Relaxed structures from a DFT study of the reaction O-Si(nPr)(OMe)2* + H2O → O-Si(OH)(OMe)2* + C3H8 (co-reactant's ligand exchange; following O-H* + Si(nPr)(OMe)3 → O-Si(nPr)(OMe)2* + MeOH; the grafted Si is bonded to one O of the surface) on α-cristobalite SiO2(101) with 4.9 single silanols per nm²

They can include metastable forms and reference structures, such as a clean host or a free molecule. Learned potentials proposed many of the starting structures, and made any amorphous part.

A slab (C5H30O67Si33), relaxed in r2SCAN+rVV10 with the first 40 atoms held:
135
Lattice="12.8567 0 0 -2.0524 12.6918 0 0 0 27.5" pbc="T T F"
H 7.08 2.814 6
H 3.353 5.987 6
H -0.375 9.16 6
H 8.755 12.333 6
H 1.73 0.184 6.474
H 10.859 3.357 6.474
H 7.132 6.53 6.474
H 3.405 9.703 6.474
O 5.86 1.102 7.332
O 2.133 4.275 7.332
O 11.262 7.448 7.332
O 7.535 10.621 7.332
Si 6.589 2.542 7.355
Si 2.862 5.715 7.355
Si -0.866 8.888 7.355
Si 8.264 12.061 7.355
Si 2.254 0.295 7.843
O 9.267 0.518 7.773
Si 11.383 3.467 7.843
O 5.539 3.691 7.773
Si 7.656 6.64 7.843
O 1.812 6.864 7.773
Si 3.929 9.813 7.843
O 10.941 10.037 7.773
O 0 2.816 7.898
O 9.129 5.989 7.898
O 5.402 9.162 7.898
O 1.675 12.335 7.898
Si 5.232 0.017 8.345
O 2.383 1.84 8.29
Si 1.505 3.19 8.345
O 11.512 5.013 8.29
Si 10.634 6.363 8.345
O 7.785 8.186 8.29
Si 6.907 9.536 8.345
O 4.058 11.358 8.29
O 7.806 2.577 8.414
O 4.078 5.75 8.414
O 0.351 8.923 8.414
O 9.481 12.096 8.414
Si 9.102 1.721 8.844
Si 5.38 4.892 8.845
O 10.41 2.671 8.865
O 6.68 5.849 8.863
Si 1.649 8.064 8.856
O 2.952 9.019 8.865
Si 10.774 11.241 8.853
O -0.77 12.183 8.866
O 1.57 3.799 9.837
O 10.692 7.007 9.821
O 6.928 10.169 9.829
O 5.259 0.612 9.851
O 8.859 1.157 10.332
O 5.202 4.295 10.332
O 1.459 7.494 10.36
O 10.511 10.71 10.356
O 0.182 2.057 11.226
O 9.274 5.278 11.182
O 5.479 8.5 11.237
Si 4.65 0.345 11.321
Si 0.929 3.491 11.282
Si 10.041 6.702 11.258
Si 6.283 9.907 11.282
O 1.796 11.624 11.293
O -0.123 4.674 11.611
O 9.002 7.878 11.62
O 3.643 1.552 11.7
O 5.289 11.112 11.668
Si 9.424 1.33 11.835
Si 5.72 4.515 11.848
O 10.889 0.67 11.922
Si 1.937 7.644 11.899
Si 11.033 10.84 11.88
O -0.351 10.187 11.953
O 7.192 3.895 12.074
O 3.423 7.058 12.118
O 9.583 2.887 12.25
O 5.832 6.082 12.207
Si 8.738 4.258 12.327
Si 1.158 10.578 12.348
Si 12.391 1.076 12.353
O 2.078 3.52 12.425
O 11.201 6.687 12.386
Si 4.972 7.441 12.356
O 1.995 9.196 12.36
O 7.458 9.867 12.392
O -1.694 12.371 12.396
O 5.801 0.333 12.455
O 8.41 0.58 12.832
Si 3.437 2.723 12.798
O 4.685 3.748 12.818
Si -0.349 5.8 12.75
O 0.921 6.801 12.842
Si 8.77 9.004 12.759
O 10.038 10.004 12.846
Si 5.118 12.234 12.832
O 12.401 1.891 13.75
O 8.935 4.978 13.784
O 5.155 8.066 13.843
O 1.185 11.256 13.81
H -0.52 4.086 14.138
H 9.831 4.934 14.143
H 6.056 8.271 14.124
O -0.67 5.044 14.16
H 8.651 7.325 14.222
O 8.465 8.271 14.183
O 3.235 2.116 14.29
O 5.089 11.61 14.312
H 0.067 1.613 14.541
H 3.799 1.373 14.607
H 0.039 8.825 14.629
H 4.405 10.985 14.603
H 2.539 8.297 14.963
H 11.216 8.462 14.997
H -1.291 10.927 15.058
H 1.903 1.818 15.34
Si 1.703 11.264 15.343
C -0.722 8.88 15.412
O 4.404 0.077 15.508
O 2.977 10.25 15.542
O 1.118 1.492 15.834
C 2.875 8.854 15.839
C -0.947 10.308 15.891
H 3.863 8.5 16.116
H -0.397 8.233 16.232
H 6.228 0.031 16.487
H 0.928 2.167 16.492
C 0.302 10.953 16.518
C 5.231 0.453 16.612
H 5.296 1.541 16.62
H 11.1 10.317 16.626
H 2.177 8.69 16.663
H 0.03 11.933 16.927
H 0.65 10.351 17.365
H 4.799 0.118 17.559

A slab (C5H30O67Si33), relaxed in r2SCAN+rVV10 with the first 40 atoms held:
135
Lattice="12.8567 0 0 -2.0524 12.6918 0 0 0 27.5" pbc="T T F"
H 7.08 2.814 6
H 3.353 5.987 6
H -0.375 9.16 6
H 8.755 12.333 6
H 1.73 0.184 6.474
H 10.859 3.357 6.474
H 7.132 6.53 6.474
H 3.405 9.703 6.474
O 5.86 1.102 7.332
O 2.133 4.275 7.332
O 11.262 7.448 7.332
O 7.535 10.621 7.332
Si 6.589 2.542 7.355
Si 2.862 5.715 7.355
Si -0.866 8.888 7.355
Si 8.264 12.061 7.355
Si 2.254 0.295 7.843
O 9.267 0.518 7.773
Si 11.383 3.467 7.843
O 5.539 3.691 7.773
Si 7.656 6.64 7.843
O 1.812 6.864 7.773
Si 3.929 9.813 7.843
O 10.941 10.037 7.773
O 0 2.816 7.898
O 9.129 5.989 7.898
O 5.402 9.162 7.898
O 1.675 12.335 7.898
Si 5.232 0.017 8.345
O 2.383 1.84 8.29
Si 1.505 3.19 8.345
O 11.512 5.013 8.29
Si 10.634 6.363 8.345
O 7.785 8.186 8.29
Si 6.907 9.536 8.345
O 4.058 11.358 8.29
O 7.806 2.577 8.414
O 4.078 5.75 8.414
O 0.351 8.923 8.414
O 9.481 12.096 8.414
Si 9.102 1.721 8.843
Si 5.379 4.892 8.843
O 10.41 2.67 8.865
O 6.68 5.849 8.863
Si 1.65 8.064 8.858
O 2.952 9.02 8.865
Si 10.774 11.24 8.854
O -0.769 12.183 8.866
O 1.584 3.809 9.831
O 10.695 7.006 9.822
O 6.927 10.178 9.824
O 5.249 0.594 9.859
O 8.849 1.162 10.329
O 5.197 4.289 10.328
O 1.469 7.495 10.365
O 10.513 10.71 10.359
O 0.22 2.057 11.222
O 9.263 5.294 11.185
O 5.472 8.522 11.236
Si 4.662 0.357 11.343
Si 0.944 3.5 11.274
Si 10.045 6.709 11.262
Si 6.282 9.925 11.279
O 1.799 11.644 11.38
O -0.121 4.675 11.592
O 9.02 7.895 11.629
O 3.663 1.576 11.703
O 5.294 11.134 11.665
Si 9.434 1.341 11.824
Si 5.725 4.524 11.837
O 10.902 0.685 11.88
Si 1.945 7.646 11.907
Si 11.034 10.852 11.884
O -0.353 10.193 11.961
O 7.191 3.89 12.059
O 3.434 7.067 12.134
O 9.592 2.9 12.235
O 5.849 6.094 12.172
Si 12.393 1.091 12.341
Si 8.734 4.261 12.321
O 2.087 3.545 12.422
O 11.206 6.674 12.391
Si 4.987 7.448 12.351
O 1.994 9.195 12.372
O 7.463 9.886 12.381
Si 1.148 10.57 12.397
O -1.688 12.388 12.382
O 5.828 0.367 12.461
Si -0.338 5.791 12.742
O 8.436 0.592 12.835
Si 3.448 2.747 12.797
O 4.69 3.78 12.824
O 0.927 6.796 12.845
Si 8.77 9.025 12.761
Si 5.139 12.255 12.834
O 10.038 10.024 12.856
O 12.303 1.907 13.73
O 8.914 4.971 13.784
O 5.208 8.055 13.84
O 1.127 11.179 13.893
H -0.623 4.042 14.046
O -0.62 5.007 14.149
H 6.119 8.238 14.106
H 9.796 4.907 14.171
H 8.669 7.364 14.248
O 8.432 8.296 14.18
O 3.229 2.149 14.287
O 5.115 11.628 14.312
H 0.088 1.96 14.481
H 3.736 1.372 14.619
H 4.445 10.986 14.602
H -1.135 12.183 14.843
H 2.281 8.366 15.068
H 1.89 2.482 15.303
Si 1.754 11.259 15.383
O 4.403 0.097 15.473
O 3.049 10.258 15.513
H 10.827 10.901 15.648
O 1.017 2.529 15.749
H 3.883 8.413 15.81
C 2.897 8.865 15.821
C -1.602 11.898 15.786
H 0.85 3.467 15.885
H 10.435 12.593 15.973
H 5.393 1.617 16.413
H 6.219 0.044 16.474
C 5.253 0.544 16.537
H 0.121 9.899 16.57
C 0.542 10.899 16.732
H 2.439 8.744 16.805
C -0.597 11.912 16.928
H 1.865 0.229 17.039
H 4.789 0.355 17.508
H 1.136 10.819 17.652
H -1.109 11.688 17.868

A slab (C5H30O67Si33), relaxed in r2SCAN+rVV10 with the first 40 atoms held:
135
Lattice="12.8567 0 0 -2.0524 12.6918 0 0 0 27.5" pbc="T T F"
H 7.08 2.814 6
H 3.353 5.987 6
H -0.375 9.16 6
H 8.755 12.333 6
H 1.73 0.184 6.474
H 10.859 3.357 6.474
H 7.132 6.53 6.474
H 3.405 9.703 6.474
O 5.86 1.102 7.332
O 2.133 4.275 7.332
O 11.262 7.448 7.332
O 7.535 10.621 7.332
Si 6.589 2.542 7.355
Si 2.862 5.715 7.355
Si -0.866 8.888 7.355
Si 8.264 12.061 7.355
Si 2.254 0.295 7.843
O 9.267 0.518 7.773
Si 11.383 3.467 7.843
O 5.539 3.691 7.773
Si 7.656 6.64 7.843
O 1.812 6.864 7.773
Si 3.929 9.813 7.843
O 10.941 10.037 7.773
O 0 2.816 7.898
O 9.129 5.989 7.898
O 5.402 9.162 7.898
O 1.675 12.335 7.898
Si 5.232 0.017 8.345
O 2.383 1.84 8.29
Si 1.505 3.19 8.345
O 11.512 5.013 8.29
Si 10.634 6.363 8.345
O 7.785 8.186 8.29
Si 6.907 9.536 8.345
O 4.058 11.358 8.29
O 7.806 2.577 8.414
O 4.078 5.75 8.414
O 0.351 8.923 8.414
O 9.481 12.096 8.414
Si 9.1 1.721 8.841
Si 5.38 4.892 8.844
O 10.41 2.669 8.866
O 6.679 5.85 8.863
Si 1.651 8.064 8.859
O 2.952 9.021 8.864
Si 10.774 11.241 8.853
O -0.769 12.183 8.867
O 1.581 3.807 9.835
O 10.69 7.011 9.819
O 6.933 10.184 9.82
O 5.25 0.584 9.862
O 8.833 1.156 10.323
O 5.21 4.282 10.327
O 1.475 7.504 10.37
O 10.512 10.719 10.361
O 0.192 2.063 11.201
O 9.273 5.294 11.191
O 5.473 8.524 11.218
Si 4.662 0.359 11.347
Si 0.94 3.498 11.28
Si 10.045 6.715 11.26
Si 6.28 9.928 11.269
O 1.793 11.651 11.407
O -0.115 4.677 11.611
O 9.013 7.898 11.623
O 5.286 11.136 11.646
O 3.669 1.586 11.694
Si 9.423 1.333 11.815
Si 5.732 4.524 11.839
O 10.889 0.668 11.856
Si 1.948 7.652 11.915
Si 11.025 10.851 11.887
O -0.359 10.203 11.973
O 7.2 3.898 12.079
O 3.44 7.084 12.143
O 9.593 2.889 12.222
O 5.852 6.097 12.157
Si 12.373 1.095 12.317
Si 8.749 4.259 12.329
Si 4.998 7.454 12.342
O 2.08 3.519 12.431
O 11.214 6.7 12.378
O 1.987 9.2 12.388
O 7.458 9.894 12.374
Si 1.141 10.574 12.419
O -1.703 12.387 12.41
O 5.827 0.369 12.468
Si -0.346 5.804 12.749
O 8.433 0.583 12.834
Si 3.454 2.746 12.803
O 4.689 3.786 12.823
O 0.932 6.797 12.846
Si 8.759 9.025 12.756
Si 5.136 12.245 12.827
O 10.031 10.02 12.858
O 12.363 1.905 13.72
O 8.957 4.956 13.791
O 5.25 8.066 13.823
O 1.1 11.179 13.922
H 9.857 4.907 14.145
H 6.17 8.216 14.084
H -0.494 4.113 14.184
O -0.691 5.062 14.157
O 8.403 8.296 14.17
O 3.271 2.118 14.29
H 8.685 7.379 14.268
O 5.112 11.597 14.294
H 0.02 1.471 14.452
H 3.864 1.402 14.599
H 4.455 10.933 14.566
H -0.755 12.631 14.651
H 1.903 1.271 15.059
H 2.219 8.309 15.056
O 1.178 0.655 15.289
Si 1.761 11.187 15.415
O 3.055 10.181 15.475
O 4.413 0.017 15.559
H 3.889 8.319 15.636
C 2.915 8.778 15.757
H 5.65 1.485 16.259
H -0.486 11.113 16.294
H 4.242 12.534 16.431
C 5.397 0.454 16.506
H 0.37 9.645 16.692
C 0.469 10.737 16.667
H 2.554 8.636 16.776
H 4.996 0.42 17.52
H 0.823 12.364 18.038
C 0.702 11.277 18.085
H 2.82 10.766 18.218
H -0.197 11.107 18.684
C 1.895 10.643 18.789
H 1.738 9.571 18.926
H 2.055 11.082 19.775

A slab (C5H30O67Si33), relaxed in r2SCAN+rVV10 with the first 40 atoms held:
135
Lattice="12.8567 0 0 -2.0524 12.6918 0 0 0 27.5" pbc="T T F"
H 7.08 2.814 6
H 3.353 5.987 6
H -0.375 9.16 6
H 8.755 12.333 6
H 1.73 0.184 6.474
H 10.859 3.357 6.474
H 7.132 6.53 6.474
H 3.405 9.703 6.474
O 5.86 1.102 7.332
O 2.133 4.275 7.332
O 11.262 7.448 7.332
O 7.535 10.621 7.332
Si 6.589 2.542 7.355
Si 2.862 5.715 7.355
Si -0.866 8.888 7.355
Si 8.264 12.061 7.355
Si 2.254 0.294 7.843
O 9.266 0.518 7.774
Si 11.383 3.467 7.843
O 5.539 3.691 7.774
Si 7.656 6.64 7.843
O 1.812 6.864 7.774
Si 3.929 9.813 7.843
O 10.942 10.037 7.774
O 0 2.816 7.898
O 9.129 5.989 7.898
O 5.402 9.162 7.898
O 1.675 12.335 7.898
Si 5.232 0.017 8.345
O 2.383 1.84 8.29
Si 1.505 3.19 8.345
O 11.512 5.013 8.29
Si 10.634 6.363 8.345
O 7.785 8.186 8.29
Si 6.907 9.536 8.345
O 4.058 11.358 8.29
O 7.806 2.577 8.414
O 4.078 5.75 8.414
O 0.351 8.923 8.414
O 9.48 12.096 8.414
Si 10.771 11.234 8.839
Si 9.111 1.72 8.852
O 10.409 2.679 8.862
Si 5.38 4.891 8.853
O 6.679 5.849 8.864
Si 1.651 8.067 8.854
O 2.953 9.022 8.864
O -0.777 12.186 8.868
O 5.251 0.636 9.842
O 1.495 3.83 9.827
O 10.68 7.031 9.806
O 6.921 10.179 9.826
O 5.21 4.299 10.349
O 10.494 10.6 10.295
O 8.971 1.147 10.355
O 1.475 7.508 10.361
O 9.266 5.328 11.196
Si 10.02 6.76 11.244
Si 4.626 0.385 11.31
O 0.14 2.163 11.331
Si 0.888 3.601 11.303
O 5.502 8.528 11.276
Si 6.289 9.945 11.291
O 1.756 11.675 11.267
O 8.965 7.932 11.584
O 3.618 1.593 11.687
O -0.134 4.787 11.69
O 5.293 11.154 11.663
Si 11.062 10.775 11.791
Si 9.459 1.369 11.886
Si 5.724 4.521 11.871
Si 1.964 7.701 11.893
O -0.326 10.116 11.881
O 7.205 3.925 12.107
O 3.436 7.087 12.126
O -1.618 12.342 12.13
O 10.922 0.736 12.163
O 9.597 2.936 12.25
O 5.822 6.09 12.223
Si 8.752 4.306 12.349
O 2.066 9.264 12.316
Si 1.153 10.595 12.305
O 5.778 0.362 12.44
Si 12.488 1.029 12.373
O 2.107 3.65 12.364
O 11.18 6.808 12.363
Si 4.984 7.46 12.382
O 7.475 9.942 12.392
Si 8.771 9.048 12.742
O 8.386 0.634 12.83
Si 3.4 2.774 12.774
O 4.701 3.733 12.847
Si -0.374 5.953 12.802
O 10.063 10.024 12.818
Si 5.103 12.279 12.823
O 0.926 6.921 12.854
O 8.974 5.021 13.8
O 1.105 11.276 13.768
O -0.022 1.499 13.902
O 5.164 8.068 13.876
H 0.932 1.447 14.078
H 9.882 5.003 14.14
O 2.99 2.177 14.233
O -0.768 5.365 14.248
H 8.698 7.382 14.23
H 6.064 8.272 14.16
O 8.462 8.315 14.163
O 5.062 11.663 14.307
H 3.525 1.455 14.643
H 4.351 11.075 14.611
H 0.052 8.838 14.654
H -0.129 4.812 14.764
H 2.572 8.395 14.989
H 11.235 8.426 14.985
H -1.375 10.896 14.993
H 0.181 2.913 15.259
H 1.606 3.431 15.269
Si 1.612 11.341 15.303
O 4.254 0.182 15.446
C -0.732 8.887 15.415
O 2.915 10.376 15.537
O 0.72 3.643 15.597
C -1.017 10.318 15.849
C 2.863 8.981 15.862
H 3.859 8.676 16.168
H -0.411 8.27 16.258
H 6.067 0.146 16.453
C 5.082 0.605 16.536
H 5.18 1.688 16.473
C 0.202 11.025 16.468
H 11.022 10.318 16.574
H 2.154 8.804 16.673
H -0.102 12.004 16.858
H 0.558 10.461 17.339
H 4.626 0.345 17.495

A slab (C2H22O67Si33), relaxed in r2SCAN+rVV10 with the first 40 atoms held:
124
Lattice="12.8567 0 0 -2.0524 12.6918 0 0 0 27.5" pbc="T T F"
H 7.08 2.814 6
H 3.353 5.987 6
H -0.375 9.16 6
H 8.755 12.333 6
H 1.73 0.184 6.474
H 10.859 3.357 6.474
H 7.132 6.53 6.474
H 3.405 9.703 6.474
O 5.86 1.102 7.332
O 2.133 4.275 7.332
O 11.262 7.448 7.332
O 7.535 10.621 7.332
Si 6.589 2.542 7.355
Si 2.862 5.715 7.355
Si -0.866 8.888 7.355
Si 8.264 12.061 7.355
Si 2.254 0.295 7.843
O 9.267 0.518 7.773
Si 11.383 3.467 7.843
O 5.539 3.691 7.773
Si 7.656 6.64 7.843
O 1.812 6.864 7.773
Si 3.929 9.813 7.843
O 10.941 10.037 7.773
O 0 2.816 7.898
O 9.129 5.989 7.898
O 5.402 9.162 7.898
O 1.675 12.335 7.898
Si 5.232 0.017 8.345
O 2.383 1.84 8.29
Si 1.505 3.19 8.345
O 11.512 5.013 8.29
Si 10.634 6.363 8.345
O 7.785 8.186 8.29
Si 6.907 9.536 8.345
O 4.058 11.358 8.29
O 7.806 2.577 8.414
O 4.078 5.75 8.414
O 0.351 8.923 8.414
O 9.481 12.096 8.414
Si 9.109 1.722 8.85
Si 10.773 11.237 8.847
O 10.409 2.679 8.863
Si 5.378 4.891 8.853
O 6.68 5.848 8.863
Si 1.65 8.063 8.854
O 2.951 9.022 8.864
O -0.773 12.185 8.867
O 5.25 0.645 9.835
O 1.537 3.827 9.824
O 10.681 7.013 9.818
O 6.908 10.169 9.832
O 5.193 4.307 10.348
O 10.503 10.663 10.331
O 8.951 1.154 10.353
O 1.468 7.479 10.35
O 0.152 2.114 11.245
O 9.223 5.328 11.193
Si 4.61 0.393 11.294
Si 0.898 3.552 11.274
Si 10.01 6.742 11.252
O 5.491 8.51 11.288
Si 6.282 9.923 11.296
O 1.77 11.668 11.258
O -0.147 4.736 11.622
O 8.984 7.936 11.595
O 3.599 1.593 11.668
O 5.279 11.128 11.681
Si 11.052 10.819 11.841
Si 9.45 1.377 11.879
Si 5.691 4.512 11.876
Si 1.945 7.672 11.888
O -0.336 10.159 11.92
O 10.915 0.753 12.133
O 7.17 3.904 12.098
O 3.418 7.067 12.131
O 5.806 6.078 12.248
O 9.572 2.943 12.255
Si 8.709 4.303 12.343
O 2.043 9.238 12.274
Si 1.168 10.589 12.302
O -1.644 12.368 12.266
O 5.78 0.393 12.411
Si 12.473 1.081 12.382
O 2.061 3.595 12.393
O 11.164 6.74 12.385
Si 4.962 7.446 12.398
O 7.471 9.934 12.392
Si -0.374 5.877 12.75
O 8.385 0.628 12.829
Si 3.378 2.742 12.796
O 4.664 3.724 12.844
O 0.896 6.875 12.831
Si 8.77 9.047 12.754
O 10.056 10.028 12.844
Si 5.092 12.292 12.792
O -0.141 1.751 13.846
O 8.915 5.022 13.796
O 1.192 11.259 13.766
O 5.145 8.073 13.886
H 0.769 1.726 14.178
O 3.011 2.11 14.239
H 9.81 4.963 14.159
O -0.723 5.179 14.18
H 8.69 7.377 14.236
H 6.055 8.193 14.188
O 8.441 8.307 14.166
O 4.953 11.713 14.301
H -0.339 4.313 14.353
H 4.419 10.913 14.452
H 3.612 1.494 14.696
H -0.947 10.376 15.237
H 5.473 0.113 15.257
O 2.908 10.141 15.334
Si 1.793 11.332 15.262
O 4.538 0.1 15.515
C -0.459 10.268 16.209
H 3.965 8.683 16.286
H -0.102 9.24 16.317
O 0.615 11.198 16.352
C 3.431 9.593 16.548
H 4.12 10.298 17.021
H -1.184 10.478 16.994
H 2.623 9.36 17.244

A slab (C2H22O67Si33), relaxed in r2SCAN+rVV10 with the first 40 atoms held:
124
Lattice="12.8567 0 0 -2.0524 12.6918 0 0 0 27.5" pbc="T T F"
H 7.08 2.814 6
H 3.353 5.987 6
H -0.375 9.16 6
H 8.755 12.333 6
H 1.73 0.184 6.474
H 10.859 3.357 6.474
H 7.132 6.53 6.474
H 3.405 9.703 6.474
O 5.86 1.102 7.332
O 2.133 4.275 7.332
O 11.262 7.448 7.332
O 7.535 10.621 7.332
Si 6.589 2.542 7.355
Si 2.862 5.715 7.355
Si -0.866 8.888 7.355
Si 8.264 12.061 7.355
Si 2.254 0.295 7.843
O 9.267 0.518 7.773
Si 11.383 3.467 7.843
O 5.539 3.691 7.773
Si 7.656 6.64 7.843
O 1.812 6.864 7.773
Si 3.929 9.813 7.843
O 10.941 10.037 7.773
O 0 2.816 7.898
O 9.129 5.989 7.898
O 5.402 9.162 7.898
O 1.675 12.335 7.898
Si 5.232 0.017 8.345
O 2.383 1.84 8.29
Si 1.505 3.19 8.345
O 11.512 5.013 8.29
Si 10.634 6.363 8.345
O 7.785 8.186 8.29
Si 6.907 9.536 8.345
O 4.058 11.358 8.29
O 7.806 2.577 8.414
O 4.078 5.75 8.414
O 0.351 8.923 8.414
O 9.481 12.096 8.414
Si 10.772 11.238 8.846
Si 9.11 1.721 8.85
O 10.408 2.68 8.862
Si 5.378 4.89 8.852
O 6.679 5.847 8.863
Si 1.651 8.065 8.854
O 2.952 9.022 8.865
O -0.773 12.183 8.868
O 1.537 3.843 9.815
O 10.683 7.014 9.818
O 6.916 10.174 9.827
O 5.246 0.614 9.85
O 5.191 4.297 10.344
O 10.491 10.665 10.329
O 8.959 1.155 10.353
O 1.468 7.499 10.36
O 0.175 2.111 11.232
O 9.22 5.335 11.193
Si 4.628 0.383 11.325
Si 0.899 3.56 11.262
Si 10.01 6.746 11.252
O 5.478 8.531 11.274
Si 6.276 9.942 11.288
O 1.763 11.669 11.331
O -0.161 4.729 11.613
O 8.987 7.942 11.594
O 3.625 1.601 11.676
O 5.286 11.157 11.657
Si 11.041 10.818 11.838
Si 9.455 1.381 11.88
Si 5.692 4.518 11.869
Si 1.941 7.672 11.9
O -0.351 10.147 11.905
O 10.927 0.769 12.135
O 7.168 3.908 12.098
O 3.419 7.081 12.141
O 9.575 2.95 12.25
O 5.809 6.089 12.212
Si 8.708 4.306 12.341
O 2.017 9.23 12.339
Si 1.135 10.58 12.342
O -1.64 12.367 12.264
O 5.788 0.374 12.449
Si 12.486 1.087 12.373
O 2.072 3.624 12.367
O 11.166 6.741 12.385
Si 4.969 7.457 12.381
O 7.462 9.936 12.387
Si -0.38 5.866 12.746
O 8.397 0.633 12.829
Si 3.379 2.762 12.784
O 4.662 3.747 12.849
O 0.899 6.854 12.834
Si 8.76 9.053 12.751
O 10.044 10.037 12.846
Si 5.111 12.281 12.821
O -0.108 1.765 13.834
O 8.911 5.023 13.797
O 1.081 11.211 13.831
O 5.169 8.065 13.873
H 0.821 1.803 14.113
H 6.077 8.248 14.15
O 2.973 2.137 14.221
H 9.807 4.97 14.156
O -0.727 5.157 14.173
H 8.674 7.382 14.235
O 8.425 8.312 14.162
H -0.378 4.271 14.317
O 5.085 11.658 14.302
H 3.514 1.422 14.619
H 4.414 11.022 14.6
H 2.304 8.408 15.048
Si 1.71 11.311 15.31
O 4.316 0.148 15.426
O 2.979 10.323 15.534
C 2.821 8.929 15.856
H 3.813 8.504 15.965
H -0.314 11.145 16.276
H 6.15 0.172 16.393
H 5.219 1.688 16.423
O 0.608 10.94 16.439
C 5.155 0.604 16.5
H 2.254 8.828 16.781
H 4.724 0.335 17.466

A slab (C2H22O67Si33), relaxed in r2SCAN+rVV10 with the first 40 atoms held:
124
Lattice="12.8567 0 0 -2.0524 12.6918 0 0 0 27.5" pbc="T T F"
H 7.08 2.814 6
H 3.353 5.987 6
H -0.375 9.16 6
H 8.755 12.333 6
H 1.73 0.184 6.474
H 10.859 3.357 6.474
H 7.132 6.53 6.474
H 3.405 9.703 6.474
O 5.86 1.102 7.332
O 2.133 4.275 7.332
O 11.262 7.448 7.332
O 7.535 10.621 7.332
Si 6.589 2.542 7.355
Si 2.862 5.715 7.355
Si -0.866 8.888 7.355
Si 8.264 12.061 7.355
Si 2.254 0.295 7.843
O 9.267 0.518 7.773
Si 11.383 3.467 7.843
O 5.539 3.691 7.773
Si 7.656 6.64 7.843
O 1.812 6.864 7.773
Si 3.929 9.813 7.843
O 10.941 10.037 7.773
O 0 2.816 7.898
O 9.129 5.989 7.898
O 5.402 9.162 7.898
O 1.675 12.335 7.898
Si 5.232 0.017 8.345
O 2.383 1.84 8.29
Si 1.505 3.19 8.345
O 11.512 5.013 8.29
Si 10.634 6.363 8.345
O 7.785 8.186 8.29
Si 6.907 9.536 8.345
O 4.058 11.358 8.29
O 7.806 2.577 8.414
O 4.078 5.75 8.414
O 0.351 8.923 8.414
O 9.481 12.096 8.414
Si 10.773 11.238 8.846
Si 9.109 1.721 8.851
O 10.408 2.679 8.861
Si 5.377 4.891 8.854
O 6.68 5.847 8.864
Si 1.65 8.064 8.853
O 2.952 9.02 8.865
O -0.773 12.185 8.867
O 5.255 0.642 9.838
O 1.536 3.837 9.819
O 10.681 7.012 9.818
O 6.917 10.156 9.834
O 5.187 4.305 10.348
O 10.506 10.664 10.33
O 8.952 1.155 10.353
O 1.455 7.486 10.351
O 0.153 2.114 11.231
O 9.219 5.33 11.193
O 1.772 11.653 11.232
Si 4.623 0.375 11.299
Si 0.896 3.553 11.266
Si 10.006 6.743 11.251
O 5.486 8.519 11.31
Si 6.281 9.932 11.3
O -0.152 4.731 11.622
O 8.983 7.938 11.596
O 5.293 11.154 11.649
O 3.6 1.569 11.679
Si 11.049 10.825 11.842
Si 9.442 1.376 11.882
Si 5.683 4.509 11.878
Si 1.936 7.667 11.886
O -0.339 10.162 11.93
O 10.912 0.759 12.134
O 7.163 3.906 12.097
O 3.407 7.057 12.115
O 9.567 2.945 12.255
Si 8.702 4.303 12.341
O 5.791 6.075 12.25
O 2.031 9.23 12.296
Si 1.171 10.591 12.288
O -1.645 12.375 12.264
O 5.769 0.358 12.435
Si 12.469 1.088 12.373
O 2.067 3.596 12.376
O 11.161 6.739 12.385
Si 4.947 7.444 12.402
O 7.468 9.93 12.401
Si -0.38 5.872 12.748
O 8.38 0.629 12.828
Si 3.373 2.731 12.788
O 4.659 3.712 12.844
O 0.89 6.871 12.835
Si 8.77 9.048 12.758
O 10.055 10.034 12.843
Si 5.097 12.274 12.814
O 1.22 11.301 13.741
O -0.133 1.772 13.832
O 8.903 5.027 13.794
O 5.089 8.045 13.903
H 0.789 1.778 14.13
O 2.96 2.119 14.232
H 9.798 4.973 14.157
O -0.722 5.174 14.182
H 8.652 7.358 14.212
H 5.974 8.301 14.19
O 8.477 8.306 14.176
H -0.375 4.287 14.328
O 5.036 11.64 14.287
H 4.287 11.072 14.544
H 3.452 1.412 14.677
H -0.831 9.235 14.82
Si 1.516 11.111 15.309
O 2.913 10.274 15.366
H 0.602 8.393 15.465
C -0.196 9.103 15.7
O 1.663 12.617 15.928
O 0.337 10.365 16.124
H 4.029 8.8 16.227
H -0.799 8.708 16.515
C 3.452 9.666 16.544
H 3.268 0.104 16.757
H 4.104 10.374 17.06
H 2.652 9.348 17.216
